Relaxed point defects in Zr3C2N (P-3m1)

Each is one defect in a periodic cell, named by the atoms that it adds and removes. Nearby atoms may have rearranged, and its site needn't be the most stable one. Unless it was free, the lattice is the bulk crystal's, which may come from another functional.

One interstitial S atom (C24N12SZr36), relaxed in r2SCAN with the lattice free:
73
Lattice="-3.3306 -5.7673 8.1602 -6.6583 -0.0006 -8.1595 3.3299 -5.7674 -8.1606" pbc="T T T"
S -3.428 -5.701 -12.318
Zr -3.46 -7.813 -10.822
N -1.701 -6.699 -10.768
Zr -5.127 -4.724 -10.789
Zr -1.619 -4.617 -10.82
C -5.042 -6.71 -9.58
C -3.361 -3.8 -9.576
C -1.684 -6.71 -9.399
Zr -1.695 -8.665 -8.15
Zr -5.036 -8.636 -8.179
Zr -0.01 -5.722 -8.163
Zr -5.023 -2.855 -8.183
Zr -3.385 -5.727 -8.147
C -5.019 -10.551 -6.785
C -3.364 -7.664 -6.775
C -0.063 -7.684 -6.797
C -6.686 -7.625 -6.803
C -5.021 -4.79 -6.788
C -1.691 -4.782 -6.775
C 1.626 -4.769 -6.806
C -6.683 -1.901 -6.784
C -3.336 -1.911 -6.787
Zr -6.707 -9.465 -5.595
Zr 1.529 -6.76 -5.593
Zr -4.925 -0.989 -5.571
Zr -3.346 -9.602 -5.493
Zr -5.021 -6.702 -5.495
Zr -1.713 -6.706 -5.487
Zr -6.668 -3.83 -5.492
Zr -3.365 -3.838 -5.491
Zr -0.033 -3.81 -5.495
N -5.014 -3.016 -4.197
N -5.017 -8.609 -4.094
N -1.683 -8.618 -4.105
N 1.623 -8.638 -4.097
N -6.685 -5.755 -4.105
N -3.356 -5.756 -4.108
N -0.06 -5.738 -4.106
N -1.686 -2.863 -4.1
Zr -1.68 -10.545 -2.733
Zr -0.049 -7.664 -2.716
Zr -6.696 -7.647 -2.714
Zr -3.343 -7.633 -2.71
Zr -8.37 -4.813 -2.71
Zr -5.017 -4.794 -2.732
Zr -1.698 -4.8 -2.711
Zr -3.248 -1.961 -2.722
Zr -0.015 -1.884 -2.712
C -3.325 -9.557 -1.414
C -0.025 -9.587 -1.434
C -8.355 -6.705 -1.43
C -5.022 -6.706 -1.429
C -1.695 -6.699 -1.43
C -6.7 -3.867 -1.412
C -3.35 -3.834 -1.431
C -0.056 -3.798 -1.408
C -1.679 -0.935 -1.434
Zr -0.03 -11.509 -0.029
Zr -5.015 -8.6 -0.006
Zr -1.698 -8.613 -0.042
Zr -6.678 -5.747 -0.036
Zr -3.359 -5.743 -0.029
Zr -0.042 -5.74 -0.017
Zr -1.684 -2.88 -0.025
C -3.352 -7.663 1.377
C -5.014 -4.784 1.369
C -1.701 -4.784 1.379
Zr -5.006 -6.683 2.665
Zr -1.704 -6.687 2.66
Zr -3.352 -3.836 2.662
N -6.546 -5.674 3.962
N -1.716 -8.603 4.052
N -3.348 -5.734 4.054
